Relaxed structures: amorphous SiO2/HfO2 with an oxide layer of 75% Sc and 25% Dy

Each slab has the added oxide between SiO2 below and HfO2 above. Learned potentials melted, quenched and relaxed it. DFT then relaxed only its middle, for up to 12 steps.

A slab (Dy2Hf24O108Sc6Si24), relaxed in r2SCAN:
164
Lattice="10.5 0 0 0 10.5 0 0 0 29" pbc="T T F"
O 0.076 7.246 5.219
O 2.615 6.814 5.395
O 7.717 6.801 5.749
O 3.907 4.44 5.8
O 5.443 2.107 5.886
O 6.523 4.466 5.937
O 1.752 9.341 5.861
O 3.986 0.092 6.045
O 5.176 6.732 6.038
Si 1.427 7.761 5.971
Si 9.23 7.217 6.149
Si 3.738 6.014 6.228
O 6.92 10.473 6.231
O 9.103 8.836 6.334
Si 5.208 3.607 6.363
Si 6.545 5.991 6.505
Si 5.449 0.635 6.565
Si 2.524 10.424 6.793
O 1.488 1.186 7.019
Si 8.323 10.082 7.002
O 9.348 0.839 7.204
O 10.342 3.313 7.233
O 9.539 5.99 7.193
O 1.266 7.563 7.588
Si 0.108 1.765 7.713
O 3.376 6.123 7.813
O 5.057 3.62 7.979
Si 10.142 4.735 8.013
O 5.37 0.556 8.185
O 6.45 5.825 8.155
O 2.964 9.984 8.312
O 7.96 9.428 8.428
O 1.083 5.178 8.624
Si 2.001 6.512 8.584
Si 5.653 4.68 9.043
Si 4.172 0.146 9.19
O 9.139 4.354 9.243
O 0.331 1.701 9.298
O 6.524 3.657 9.953
Si 8.042 9.161 9.998
O 3.553 1.414 10.066
O 4.842 5.537 10.141
O 2.226 7.058 10.054
O 4.758 9.576 10.265
O 7.494 7.678 10.47
O 9.543 8.838 10.652
Si 9.422 4.575 10.827
Si 0.141 2.01 10.857
O 7.36 10.331 10.86
O 9.702 6.138 10.98
O 0.186 3.606 11.203
O 9.225 1.501 11.334
Si 8.897 7.473 11.345
Si 6.748 3.504 11.533
Si 2.998 1.444 11.597
O 1.335 1.25 11.681
Si 2.405 7.001 11.67
O 8.174 4.22 11.809
Si 4.854 5.66 11.764
Si 4.469 9.36 11.854
Si 7.894 0.86 11.996
O 6.721 1.993 12.025
O 3.391 8.215 12.047
O 3.264 5.664 12.111
O 5.49 4.209 12.336
O 3.7 0.212 12.361
O 1.057 7.15 12.45
O 5.724 6.736 12.509
O 3.119 2.628 12.649
O 8.607 7.577 12.941
O 5.618 9.318 12.989
O 8.2 0.393 13.459
Sc 6.759 7.805 13.867
Sc 10.472 7.449 14.005
Sc 1.53 1.709 14.152
Dy 4.199 3.581 14.275
O 0.048 9.413 14.379
O 10.233 5.534 14.599
O 2.649 0.23 14.874
O 5.432 1.91 14.9
Dy 4.843 10.339 14.86
O 2.119 3.348 15.025
O 3.573 5.553 15.035
O 6.835 6.09 15.163
Sc 8.964 10.316 15.172
O 10.462 1.445 15.337
O 7.202 9.269 15.329
O 1.539 7.385 15.418
Hf 1.531 5.26 15.694
O 5.008 8.154 15.846
O 8.041 3.33 15.866
Hf 8.666 5.396 15.945
Hf 1.528 9.325 15.866
Hf 5.051 6.178 16.134
O 9.199 7.351 16.319
Hf 6.423 2.272 16.65
O 5.224 4.018 16.68
O 10.391 4.293 16.714
Hf 9.637 2.503 16.782
O 8.162 0.962 17.009
O 10.275 9.614 16.966
O 5.492 0.414 17.144
Sc 6.416 9.085 17.239
O 2.039 5.517 17.547
O 2.392 9.707 17.545
Si 9.544 8.285 17.611
O 8.137 5.354 17.836
O 4.975 6.189 18.114
O 8.198 8.951 18.27
O 6.743 2.879 18.576
O 0.135 7.629 18.632
O 4.122 2.34 18.772
O 9.328 2.433 18.822
Hf 4.952 4.109 18.823
O 5.162 8.851 18.81
Hf 4.743 0.521 19.236
Hf 8.492 0.553 19.2
Sc 1.473 9.415 19.241
Hf 1.346 6.021 19.312
Hf 8.31 4.223 19.37
O 2.566 7.683 19.559
Hf 4.433 7.266 19.693
O 6.658 0.183 19.876
O 10.169 4.981 19.878
O 3.307 5.15 19.874
O 10.137 10.257 19.856
O 6.478 4.932 19.972
O 3.103 10.312 19.997
O 1.367 6.391 21.543
O 4.85 6.391 21.544
O 8.36 6.385 21.541
O 1.364 1.143 21.562
O 4.854 1.143 21.561
O 8.361 1.139 21.559
O 8.362 3.856 21.745
O 1.365 9.115 21.744
O 4.86 9.116 21.745
O 8.362 9.111 21.738
O 1.362 3.861 21.754
O 4.862 3.862 21.755
Hf 3.112 4.978 22.033
Hf 6.613 4.973 22.028
Hf 10.112 4.972 22.028
Hf 3.112 10.234 22.042
Hf 6.612 10.229 22.037
Hf 10.114 10.228 22.038
Hf 1.362 2.391 23.149
Hf 4.862 2.392 23.148
Hf 8.362 2.389 23.145
Hf 1.364 7.638 23.129
Hf 4.86 7.64 23.13
Hf 8.363 7.637 23.124
O 3.111 1.096 23.524
O 6.612 1.093 23.515
O 10.112 1.091 23.517
O 3.111 6.346 23.508
O 6.61 6.344 23.495
O 10.113 6.341 23.496
O 3.112 3.541 23.567
O 6.615 3.538 23.567
O 10.108 3.537 23.566
O 3.112 8.788 23.561
O 6.614 8.784 23.556
O 10.111 8.782 23.554

A slab (Dy2Hf24O108Sc6Si24), relaxed in r2SCAN:
164
Lattice="10.5 0 0 0 10.5 0 0 0 29" pbc="T T F"
O 3.287 2.171 5.325
O 3.533 9.895 5.27
O 1.272 0.677 5.359
O 3.229 7.18 5.619
O 9.991 2.781 5.713
O 2.45 4.68 5.836
Si 2.821 0.724 5.873
O 5.011 3.895 6.013
O 9.232 0.253 6.062
Si 0.002 1.269 6.12
O 7.404 2.807 6.169
Si 3.462 3.5 6.232
Si 3.416 8.642 6.3
Si 2.376 6.126 6.53
Si 8.826 3.444 6.64
O 8.62 5.064 6.739
O 0.836 6.633 6.692
Si 6.089 3.212 7.017
O 1.993 8.897 7.096
O 4.726 8.61 7.233
O 7.237 9.408 7.187
O 6.768 6.92 7.433
Si 8.752 9.887 7.361
O 3.221 0.674 7.479
O 9.786 8.64 7.534
Si 0.744 7.982 7.623
O 0.48 1.343 7.679
O 5.498 1.942 7.839
O 3.233 3.182 7.832
Si 7.53 5.58 7.855
Si 6.188 8.374 7.851
O 3.021 6.167 8.045
O 6.457 4.384 8.068
O 9.069 2.975 8.182
Si 3.953 1.817 8.381
O 8.807 0.345 8.68
Si 9.789 1.639 8.739
O 1.227 7.64 9.156
O 8.203 5.792 9.323
O 6.171 8.576 9.438
Si 2.576 6.778 9.498
O 3.754 1.683 9.963
O 3.882 7.536 10.145
O 10.389 1.849 10.155
Si 5.412 7.813 10.639
O 2.14 5.79 10.73
Si 7.862 6.04 10.891
O 6.262 6.477 11.017
O 8.78 7.249 11.42
Si 3.321 1.856 11.531
Si 0.223 1.554 11.684
O 1.746 2.141 11.79
O 8.193 4.706 11.794
O 5.44 8.888 11.863
O 0.25 0.008 12.111
O 3.502 0.306 12.136
O 1.408 7.873 12.232
Si 2.046 6.376 12.252
O 9.578 2.43 12.431
O 4.179 2.897 12.362
Si 8.571 3.606 12.938
Sc 9.896 7.582 12.908
Si 4.596 9.824 12.862
O 0.746 5.683 13.067
O 3.391 6.125 13.087
Sc 1.614 9.662 13.264
O 7.22 3.002 13.582
O 3.564 8.906 13.695
O 5.506 0.135 13.937
Dy 4.384 4.332 13.937
O 1.721 3.495 14.191
O 9.491 4.227 14.16
O 5.961 5.774 14.224
Si 0.533 4.635 14.333
O 8.53 7.026 14.287
Sc 7.145 1.284 14.52
O 1.284 0.715 14.64
O 0.246 8.753 14.572
Sc 4.261 7.365 14.934
O 8.934 0.863 14.965
Si 7.069 6.667 14.996
Si 1.836 2.148 15.163
O 6.15 7.956 15.41
O 3.415 1.874 15.541
O 0.674 5.435 15.738
O 3.488 5.603 15.669
Sc 4.571 0.174 15.921
Hf 10.209 10.319 15.912
Sc 9.748 6.99 16.117
O 3.537 8.871 16.213
O 7.735 5.916 16.301
O 6.353 1.225 16.372
O 8.932 8.794 16.41
O 1.005 2.561 16.474
Hf 2.305 5.494 17.25
O 1.09 7.342 17.479
O 1.121 10.346 17.579
O 9.066 0.36 17.813
O 6.304 3.691 17.821
O 3.832 0.203 17.878
O 3.368 3.871 17.95
Dy 2.417 1.892 17.985
O 8.801 3.539 17.997
Hf 2.548 8.818 18.002
Hf 7.453 1.873 18.107
O 3.506 6.932 18.053
O 9.103 6.911 18.086
Hf 7.895 8.796 18.123
Hf 7.575 5.288 18.269
O 6.525 7.365 18.439
O 6.589 10.223 18.57
O 0.872 5.127 18.953
Hf 10.338 0.109 19.409
O 0.837 1.903 19.448
Hf 4.877 3.688 19.381
Hf 0.043 6.991 19.431
Hf 10.112 3.543 19.503
Hf 4.874 6.911 19.528
Hf 4.959 0.277 19.55
O 6.12 1.968 19.595
O 1.051 8.803 19.628
O 6.151 5.284 19.723
O 3.934 8.863 19.795
O 8.947 8.908 19.843
O 8.846 1.791 19.949
O 3.658 1.886 19.93
O 3.685 5.331 20.047
O 8.947 5.297 19.977
O 4.844 0.093 21.587
O 10.095 0.083 21.601
O 4.845 3.59 21.587
O 10.097 3.585 21.603
O 4.846 7.092 21.583
O 10.097 7.087 21.604
O 2.317 0.087 21.782
O 7.569 0.096 21.793
O 2.319 3.59 21.785
O 7.571 3.593 21.792
O 2.316 7.09 21.78
O 7.573 7.095 21.792
Hf 3.436 1.84 22.068
Hf 8.687 1.843 22.087
Hf 3.435 5.342 22.067
Hf 8.688 5.343 22.088
Hf 3.435 8.84 22.065
Hf 8.687 8.846 22.086
Hf 0.855 0.086 23.181
Hf 6.096 0.095 23.175
Hf 0.856 3.587 23.182
Hf 6.097 3.594 23.175
Hf 0.855 7.088 23.182
Hf 6.097 7.095 23.172
O 4.806 1.847 23.543
O 4.804 5.347 23.542
O 4.804 8.845 23.539
O 2.006 1.837 23.6
O 7.247 1.846 23.61
O 10.064 1.837 23.556
O 2.003 5.341 23.6
O 7.245 5.345 23.605
O 10.06 5.335 23.561
O 2.004 8.835 23.6
O 7.244 8.846 23.606
O 10.06 8.843 23.559

A slab (Dy2Hf24O108Sc6Si24), relaxed in r2SCAN:
164
Lattice="10.5 0 0 0 10.5 0 0 0 29" pbc="T T F"
O 6.418 1.572 5.35
O 6.151 4.342 5.376
O 4.098 6.416 5.351
O 1.29 6.825 5.395
O 8.534 3.008 5.523
O 9.166 7.465 5.495
O 7.341 9.453 5.657
O 0.769 2.7 5.922
Si 6.956 3.012 5.919
O 6.619 6.899 5.927
O 4.811 10.078 5.915
O 10.021 4.987 5.985
Si 5.498 5.743 5.983
Si 6.309 0.128 6.109
Si 10.364 6.546 6.125
Si 2.75 7.057 6.09
Si 7.791 7.989 6.21
Si 9.867 3.431 6.33
O 2.774 8.665 6.321
O 2.642 0.963 6.38
Si 3.431 10.082 6.744
Si 2.055 2.389 6.878
O 3.116 3.634 6.898
O 5.06 5.32 7.49
O 2.64 6.227 7.484
O 6.863 2.955 7.552
O 6.517 0.387 7.694
O 10.346 6.828 7.736
Si 3.524 4.917 7.843
O 8.091 8.083 7.817
O 9.66 3.035 7.905
O 1.585 2.335 8.436
O 3.594 10.123 8.35
Si 6.589 1.735 8.58
Si 9.029 7.041 8.656
O 8.13 5.674 8.83
Si 0.161 2.722 9.131
O 3.481 4.541 9.413
O 5.241 1.937 9.52
O 7.787 1.503 9.668
Si 3.436 9.359 9.77
O 2.765 7.913 9.864
O 9.672 7.532 10.021
O 10.48 1.388 10.05
O 10.419 3.999 10.13
Si 7.264 5.952 10.227
O 5.852 5.205 10.349
O 6.772 7.476 10.265
O 4.955 9.462 10.383
O 2.199 10.262 10.441
Si 4.315 4.851 10.785
Sc 0.961 7.762 10.767
Si 0.88 0.452 11.011
Si 4.985 1.977 11.135
Si 6.196 8.701 11.164
O 7.613 9.599 11.183
Si 7.847 1.606 11.288
O 10.452 9.621 11.33
Si 9.445 4.282 11.435
O 8.383 5.542 11.386
O 8.27 3.149 11.543
O 4.809 3.513 11.623
O 3.708 1.289 11.804
O 3.345 5.604 11.795
O 6.343 1.496 11.883
Si 8.956 9.678 12.087
O 8.901 0.828 12.284
O 1.201 1.249 12.385
O 0.696 6.805 12.435
O 5.746 8.369 12.621
O 10.428 4.149 12.702
Sc 1.842 5.122 13.036
Si 2.685 1.589 13.054
Sc 6.477 3.844 13.308
O 9.117 8.768 13.37
O 2.538 3.15 13.534
Sc 9.921 2.39 14.04
O 7.981 2.79 14.215
O 6.316 5.469 14.261
Hf 10.123 7.09 14.283
O 3.045 0.792 14.381
O 5.29 2.892 14.444
Sc 5.966 8.974 14.528
O 1.491 6.145 14.737
O 6.888 0.239 14.927
O 10.415 0.726 15.083
O 9.138 5.662 15.111
O 7.482 7.936 15.392
Hf 3.483 2.782 15.548
O 0.077 3.277 15.637
O 4.507 8.747 15.646
Dy 8.745 9.849 15.726
Hf 6.882 2.084 15.833
O 0.072 8.252 15.789
Hf 7.159 6.024 15.941
Dy 2.485 9.442 15.937
O 3.034 4.638 16.137
Si 2.099 5.96 16.315
O 4.935 1.922 16.63
O 7.642 3.959 16.694
O 2.252 1.86 16.789
O 2.765 7.323 16.801
O 8.425 1.313 16.901
Hf 0.326 1.475 16.985
Hf 9.636 4.443 16.974
O 0.728 5.776 17.22
O 8.689 6.235 17.641
O 6.015 6.271 17.581
O 8.759 9.134 17.723
O 3.498 9.808 17.736
O 0.887 10.158 17.677
Hf 10.166 7.733 17.96
Sc 4.779 8.057 18.021
O 10.01 2.906 18.215
O 6.031 9.94 18.17
Hf 4.733 0.914 18.362
O 6.211 2.159 18.869
Hf 8.074 2.478 19.181
Hf 7.372 6.224 19.278
Hf 7.587 9.432 19.328
O 0.893 8.006 19.357
Hf 2.228 9.475 19.355
O 6.261 7.863 19.526
O 8.335 4.412 19.695
O 8.782 7.681 19.734
O 3.602 8.071 19.65
O 8.662 0.685 19.786
O 3.423 0.756 19.814
O 2.265 2.568 21.426
O 7.515 2.568 21.428
O 2.265 6.07 21.426
O 7.515 6.069 21.428
O 2.266 9.568 21.425
O 7.516 9.566 21.427
O 4.794 2.567 21.624
O 10.043 2.565 21.628
O 4.794 6.066 21.623
O 10.043 6.064 21.626
O 4.793 9.567 21.622
O 10.044 9.565 21.625
Hf 3.683 0.818 21.91
Hf 8.932 0.813 21.913
Hf 3.682 4.318 21.909
Hf 8.931 4.314 21.914
Hf 3.681 7.817 21.908
Hf 8.931 7.814 21.913
Hf 1.019 2.564 23.013
Hf 6.268 2.566 23.013
Hf 1.019 6.064 23.013
Hf 6.268 6.066 23.013
Hf 1.02 9.563 23.012
Hf 6.267 9.566 23.012
O 2.316 0.816 23.382
O 5.123 0.817 23.435
O 7.564 0.815 23.386
O 10.374 0.813 23.438
O 2.314 4.316 23.381
O 5.123 4.318 23.436
O 7.564 4.318 23.387
O 10.373 4.315 23.441
O 2.315 7.817 23.384
O 5.123 7.817 23.435
O 7.564 7.817 23.387
O 10.375 7.814 23.438

A slab (Dy2Hf24O108Sc6Si24), relaxed in r2SCAN:
164
Lattice="10.5 0 0 0 10.5 0 0 0 29" pbc="T T F"
O 2.559 4.74 5.322
O 4.433 6.752 5.336
O 5.259 4.156 5.392
O 10.474 4.151 5.659
Si 4.066 5.213 5.77
O 2.59 8.597 5.769
O 5.133 9.379 5.832
O 5.955 1.586 5.877
O 10.284 9.016 6.047
O 7.864 3.404 6.07
Si 4.122 8.143 6.175
Si 6.244 3.152 6.256
Si 1.242 4.993 6.274
O 0.971 6.608 6.305
O 7.634 10.082 6.333
Si 6.064 0.06 6.49
Si 1.165 8.214 6.476
Si 9.262 3.897 6.734
Si 8.955 9.348 6.973
O 3.843 5.244 7.369
O 9.126 5.378 7.376
O 8.441 7.936 7.546
O 5.896 3.523 7.802
O 1.379 4.453 7.826
O 4.256 7.725 7.773
O 9.848 2.943 7.949
O 5.434 0.229 7.99
O 1.408 8.662 8.01
O 6.817 6.023 8.15
Si 8.358 6.497 8.226
O 9.446 10.3 8.187
Si 3.867 6.323 8.563
Si 0.545 3.571 8.923
Si 6.134 4.733 8.864
O 2.655 6.744 9.491
Si 1.661 8.038 9.471
Si 8.778 0.067 9.648
Si 5.832 0.198 9.583
O 1.284 2.336 9.638
O 4.855 5.472 9.6
O 7.262 9.941 9.657
O 8.655 6.397 9.807
O 8.604 1.673 9.947
O 7.076 4.024 9.961
O 0.059 4.618 10.05
O 0.357 7.373 10.048
O 6.049 1.657 10.335
O 2.183 9.194 10.434
O 4.671 9.948 10.412
Si 10.065 6.075 10.539
Si 7.404 2.554 10.574
O 9.66 9.847 10.774
Si 1.809 2.406 11.191
O 2.787 3.675 11.278
Si 3.284 9.989 11.258
O 2.85 1.079 11.439
O 7.882 3.045 12.067
O 10.104 6.082 12.137
O 0.638 2.333 12.266
Sc 4.016 4.648 12.404
Si 9.358 9.739 12.397
O 8.729 8.27 12.718
O 8.362 0.46 12.767
O 7.688 5.783 12.775
O 3.468 9.523 12.795
Si 7.336 4.239 13.084
O 5.754 4.119 13.24
Si 8.986 6.725 13.161
O 0.2 10.121 13.219
Sc 3.603 1.207 13.53
Sc 9.608 1.832 13.463
O 3.956 6.217 13.572
O 3.439 3.358 13.952
O 8.145 3.734 14.413
O 1.564 8.031 14.386
Hf 3.547 7.991 14.44
O 4.894 0.44 14.515
O 9.454 6.582 14.668
O 2.081 1.425 14.878
O 1.063 4.072 15.028
Si 2.265 3.052 15.09
Sc 0.986 9.946 15.059
O 9.811 1.057 15.275
Dy 0.884 6.207 15.502
O 5.449 8.169 15.549
Dy 4.72 4.932 15.552
O 6.912 5.723 15.806
Si 7.734 4.263 15.954
O 3.113 6.582 15.976
O 3.038 9.249 16.158
Sc 4.99 10.205 16.284
Hf 8.574 0.053 16.448
O 3.179 3.405 16.425
O 6.413 3.418 16.43
O 6.713 0.661 16.473
O 10.287 9.161 16.455
O 9.082 3.989 16.783
Hf 6.511 7.367 17.101
O 7.904 8.819 17.327
O 4.851 6.208 17.71
O 4.512 1.092 17.787
O 1.031 6.887 17.764
Hf 3.264 7.913 17.756
O 8.57 1.246 17.958
O 1.228 1.767 17.962
O 8.268 6.478 17.961
Hf 6.541 2.074 18.127
Hf 9.712 8.017 18.093
O 5.101 8.792 18.142
Hf 3.166 2.573 18.305
Hf 9.873 2.712 18.297
O 5.012 3.482 18.788
O 7.821 3.465 19.034
O 2.636 9.432 18.955
O 2.639 4.324 19.18
O 10.278 4.398 19.273
O 10.233 9.438 19.252
Hf 1.129 0.269 19.534
Hf 4.64 5.293 19.508
Hf 1.224 5.735 19.52
Sc 4.578 10.422 19.547
Hf 8.316 5.294 19.555
O 6.201 1.127 19.845
O 3.075 6.756 19.813
O 6.446 6.176 19.938
O 2.992 1.365 19.986
O 10.185 1.659 20.019
O 9.934 6.781 19.967
O 1.215 0.186 21.631
O 4.713 0.187 21.631
O 8.217 0.187 21.631
O 1.213 5.437 21.629
O 4.715 5.438 21.63
O 8.216 5.437 21.628
O 1.215 2.712 21.823
O 4.715 2.713 21.825
O 8.212 2.713 21.823
O 1.214 7.964 21.821
O 4.715 7.964 21.824
O 8.214 7.963 21.823
Hf 2.964 1.597 22.114
Hf 6.463 1.598 22.114
Hf 9.963 1.597 22.113
Hf 2.964 6.849 22.111
Hf 6.464 6.849 22.112
Hf 9.963 6.848 22.111
Hf 1.215 4.183 23.212
Hf 4.715 4.184 23.212
Hf 8.214 4.184 23.212
Hf 1.215 9.433 23.213
Hf 4.715 9.434 23.214
Hf 8.216 9.433 23.214
O 2.964 0.227 23.589
O 6.464 0.226 23.588
O 9.965 0.228 23.588
O 2.965 3.037 23.638
O 6.464 3.036 23.641
O 9.964 3.037 23.635
O 2.963 5.478 23.586
O 6.466 5.477 23.585
O 9.963 5.478 23.586
O 2.963 8.286 23.638
O 6.465 8.285 23.64
O 9.965 8.285 23.637

A slab (Dy2Hf24O108Sc6Si24), relaxed in r2SCAN:
164
Lattice="10.5 0 0 0 10.5 0 0 0 29" pbc="T T F"
O 8.712 0.802 5.34
O 3.571 0.845 5.507
O 0.924 1.578 5.455
O 3.072 6.178 5.496
O 9.361 3.34 5.582
O 2.744 3.464 5.596
O 6.132 10.405 5.738
O 8.337 8.736 5.782
Si 9.87 1.815 5.92
O 0.664 5.128 5.903
Si 2.43 1.911 6.024
O 8.807 6.131 5.992
O 4.128 8.732 5.966
Si 2.249 4.91 6.144
Si 7.721 10.218 6.084
Si 9.651 4.77 6.326
Si 4.583 10.281 6.265
Si 3.612 7.319 6.552
Si 8.448 7.494 6.822
O 4.711 6.505 7.43
O 9.931 1.533 7.523
O 7.008 7.413 7.516
O 2.352 7.602 7.562
O 2.51 1.845 7.651
O 7.852 10.403 7.696
O 2.392 4.998 7.769
O 4.439 0.126 7.868
O 9.295 4.494 7.898
O 9.434 7.773 8.1
O 7.606 2.42 8.192
O 6.715 4.896 8.28
Si 6.062 6.389 8.291
Si 8.604 1.15 8.377
Si 2.115 6.365 8.601
Si 3.667 1.329 8.67
Si 7.96 3.932 8.651
O 4.771 2.489 9.046
O 0.691 6.492 9.276
Si 9.934 7.452 9.611
O 3.214 6.527 9.786
O 8.78 0.792 9.909
O 6.02 6.825 9.866
O 2.903 0.767 10.007
O 9.946 9.023 10.134
O 8.533 3.718 10.185
O 7.134 9.162 10.159
Si 8.596 9.802 10.495
Si 4.663 3.12 10.577
O 3.213 3.907 10.706
O 9.213 6.73 10.841
Si 6.073 8.111 10.829
O 4.444 8.539 10.994
O 5.863 4.021 11.079
O 0.541 4.201 11.134
Si 3.169 7.373 11.161
Si 9.544 3.592 11.444
Si 3.074 1.086 11.608
O 4.535 1.834 11.617
O 1.677 7.733 11.58
Si 1.99 3.732 11.746
O 9.867 2.076 12.004
O 8.569 10.136 12.098
O 1.992 2.172 12.155
O 3.833 6.5 12.395
O 6.463 8.176 12.428
O 8.895 4.496 12.633
Dy 10.449 6.403 12.624
O 3.042 10.357 12.638
Sc 6.894 3.819 12.718
Si 8.83 1.135 12.819
O 7.496 1.997 12.791
O 2.062 4.717 13.057
Sc 4.809 9.427 13.068
Si 2.898 6.037 13.654
Sc 7.875 8.938 13.77
O 5.972 0.24 13.974
O 9.109 7.469 13.969
O 1.748 7.051 14.137
O 9.22 0.434 14.224
O 5.728 3.136 14.238
O 4.086 8.497 14.511
Dy 1.911 9.455 14.552
Si 6.051 1.604 14.853
O 3.864 5.591 14.893
O 1.611 0.969 15.435
O 0.066 9.104 15.743
O 7.375 1.548 15.834
Sc 4.282 3.72 15.797
O 7.608 9.077 15.779
O 0.047 5.604 15.946
O 4.869 1.728 16.035
Sc 3.884 7.322 16.148
Sc 9.561 7.328 16.074
Hf 9.007 0.021 16.237
O 2.568 8.736 16.507
O 2.515 3.641 16.747
Hf 1.543 1.871 17.1
O 5.605 3.937 17.193
Hf 1.158 5.189 17.483
O 7.959 6.744 17.534
O 5.399 7.277 17.553
O 0.017 0.432 17.663
Hf 6.236 1.845 17.734
O 0.147 3.346 17.693
O 9.113 8.927 17.706
O 5.426 10.248 17.679
O 2.98 6.205 17.779
O 0.389 7.193 17.85
Hf 6.881 8.8 17.931
Hf 1.206 9.097 17.869
O 7.808 0.471 18.074
O 2.547 0.656 18.304
Hf 6.755 5.199 18.302
O 7.662 3.25 18.407
O 2.823 8.69 19.161
Hf 4.15 10.398 19.244
Hf 9.441 3.599 19.31
Hf 4.102 7.083 19.261
Hf 9.297 7.148 19.255
Hf 9.268 10.412 19.374
O 5.341 1.592 19.545
O 0.267 5.252 19.528
O 8.257 5.375 19.625
O 5.41 5.518 19.692
O 5.349 8.704 19.726
O 7.924 8.674 19.708
O 10.129 1.751 19.836
O 0.142 8.908 19.772
O 4.154 0.034 21.408
O 9.406 0.028 21.407
O 4.154 3.521 21.399
O 9.409 3.54 21.399
O 4.16 7.011 21.405
O 9.412 7.039 21.398
O 1.432 0.03 21.613
O 6.678 0.031 21.603
O 1.431 3.533 21.601
O 6.683 3.53 21.587
O 1.439 7.033 21.598
O 6.685 7.027 21.588
Hf 0.32 1.783 21.891
Hf 5.562 1.782 21.889
Hf 0.319 5.285 21.884
Hf 5.563 5.277 21.883
Hf 0.319 8.78 21.896
Hf 5.571 8.776 21.887
Hf 2.904 0.028 22.997
Hf 8.15 0.032 22.987
Hf 2.903 3.529 22.988
Hf 8.148 3.535 22.979
Hf 2.902 7.024 22.99
Hf 8.153 7.03 22.979
O 1.752 1.783 23.422
O 4.193 1.781 23.365
O 7 1.788 23.412
O 9.439 1.789 23.353
O 1.75 5.283 23.417
O 4.193 5.268 23.359
O 6.998 5.281 23.409
O 9.44 5.289 23.35
O 1.754 8.775 23.427
O 4.195 8.772 23.353
O 7.004 8.778 23.411
O 9.443 8.781 23.363

A slab (Dy2Hf24O108Sc6Si24), relaxed in r2SCAN:
164
Lattice="10.5 0 0 0 10.5 0 0 0 29" pbc="T T F"
O 4.519 5.859 5.253
O 6.736 7.377 5.392
O 4.384 8.617 5.355
O 4.951 3.143 5.588
O 8.844 5.83 5.73
O 5.227 0.574 5.79
Si 5.155 7.275 5.776
O 8.979 3.137 5.929
O 2.621 10.382 6.042
O 0.638 4.596 6.187
Si 4.517 4.554 6.244
Si 8.043 7.101 6.327
Si 4.161 9.939 6.261
O 8.569 0.456 6.436
Si 9.541 4.578 6.446
O 9.036 8.365 6.389
O 1.422 2.11 6.497
Si 5.426 1.963 6.605
O 3.075 4.313 6.937
Si 8.461 1.982 6.951
Si 1.598 0.597 7.077
Si 1.624 3.633 7.051
O 6.899 2.22 7.17
Si 9.264 9.726 7.225
O 0.322 10.137 7.27
O 5.689 4.797 7.351
O 5.017 7.252 7.402
O 7.51 6.721 7.824
O 4.37 9.854 7.901
O 4.508 1.939 7.958
O 9.303 4.631 8.079
Si 6.006 6.187 8.123
O 9.339 2.092 8.332
O 2.257 0.732 8.556
O 1.1 3.578 8.604
Si 3.866 0.668 8.742
O 8.564 9.489 8.693
Si 10.008 3.449 8.964
O 5.857 5.656 9.634
O 4.214 0.857 10.307
Si 8.77 9.858 10.281
O 9.634 3.506 10.532
O 4.658 3.463 10.637
O 4.922 8.221 10.629
O 9.207 0.868 10.687
O 7.541 7.21 10.736
O 2.008 7.892 10.806
O 10.028 8.962 10.791
Si 5.089 4.99 10.914
O 7.277 9.696 10.946
O 3.739 5.895 11.058
Si 3.544 7.492 11.232
Si 6.484 8.296 11.22
O 10.258 6.351 11.298
Si 4.173 2.095 11.399
Sc 8.307 5.576 11.367
Si 0.461 7.799 11.39
Si 9.412 2.192 11.589
O 2.655 2.286 11.927
O 6.15 5.1 12.149
O 8.131 2.685 12.38
O 0.181 2.045 12.578
O 5.081 1.815 12.678
O 1.263 4.436 12.706
O 3.604 7.844 12.803
O 6.297 8.08 12.846
Si 1.553 2.883 12.943
O 0.487 7.958 13.062
O 8.529 5.75 13.284
Sc 0.125 5.759 13.489
Sc 6.719 2.183 13.627
Si 4.92 8.133 13.691
Sc 6.738 5.576 14.191
O 4.746 9.622 14.281
O 2.093 9.661 14.299
O 1.931 2.71 14.545
Si 1.177 8.334 14.52
O 5.02 6.939 14.779
O 6.946 0.75 14.926
O 6.637 3.709 14.942
O 1.822 6.84 14.861
O 10.277 4.863 15.231
Si 3.432 9.89 15.189
O 0.111 8.6 15.692
Sc 0.304 3 15.947
O 10.357 1.074 15.965
O 3.565 0.636 16.157
Dy 3.471 2.851 16.155
O 7.155 5.971 16.207
O 3.414 8.647 16.243
O 4.642 4.744 16.276
Hf 3.441 6.433 16.268
Hf 6.962 0.811 16.784
Sc 0.205 6.012 16.811
O 2.15 4.773 16.857
Hf 6.586 4.247 16.993
Hf 10.305 10.097 17.129
O 7.997 2.544 17.222
O 8.322 9.864 17.194
Dy 7.063 7.946 17.28
O 5.429 2.272 17.386
O 1.85 7.178 17.498
O 9.165 7.181 17.627
O 5.757 9.838 17.588
O 10.358 3.878 17.666
O 4.813 7.207 17.728
O 2.008 2.376 17.782
Hf 3.858 9.49 18.095
O 1.701 9.829 18.383
O 10.195 0.968 18.744
O 5.472 4.501 18.84
O 8.2 4.753 18.835
Hf 1.726 4.235 18.856
Hf 8.995 2.844 18.962
O 3.816 0.695 19.192
O 0.406 5.778 19.207
Hf 1.675 1.201 19.365
Hf 5.101 2.388 19.373
O 6.968 7.334 19.442
Hf 1.667 7.464 19.405
O 3.036 5.744 19.477
Hf 4.966 6.305 19.491
Hf 8.936 6.5 19.453
O 3.589 8.293 19.824
O 7.05 2.547 19.88
O 3.26 3.089 19.937
O 0.347 3.042 19.975
O 10.372 8.169 19.955
O 1.748 6.935 21.54
O 5.241 6.93 21.544
O 8.74 6.931 21.54
O 1.752 1.679 21.564
O 5.244 1.677 21.566
O 8.739 1.676 21.566
O 1.748 4.205 21.749
O 1.75 9.462 21.738
O 5.253 9.46 21.741
O 8.748 9.46 21.738
O 5.244 4.203 21.76
O 8.744 4.202 21.755
Hf 10.497 3.091 22.047
Hf 3.5 8.342 22.019
Hf 6.998 8.342 22.022
Hf 10.499 8.345 22.018
Hf 3.495 3.087 22.052
Hf 6.993 3.089 22.053
Hf 1.751 0.421 23.142
Hf 5.251 0.421 23.145
Hf 8.749 0.42 23.143
Hf 1.747 5.683 23.128
Hf 5.244 5.683 23.136
Hf 8.745 5.683 23.131
O 3.497 1.715 23.526
O 6.993 1.717 23.527
O 10.498 1.716 23.517
O 3.493 6.975 23.497
O 6.993 6.975 23.498
O 10.495 6.975 23.49
O 3.492 4.533 23.572
O 6.996 4.535 23.57
O 10.498 4.535 23.564
O 0 9.773 23.556
O 3.502 9.771 23.556
O 7.002 9.772 23.561
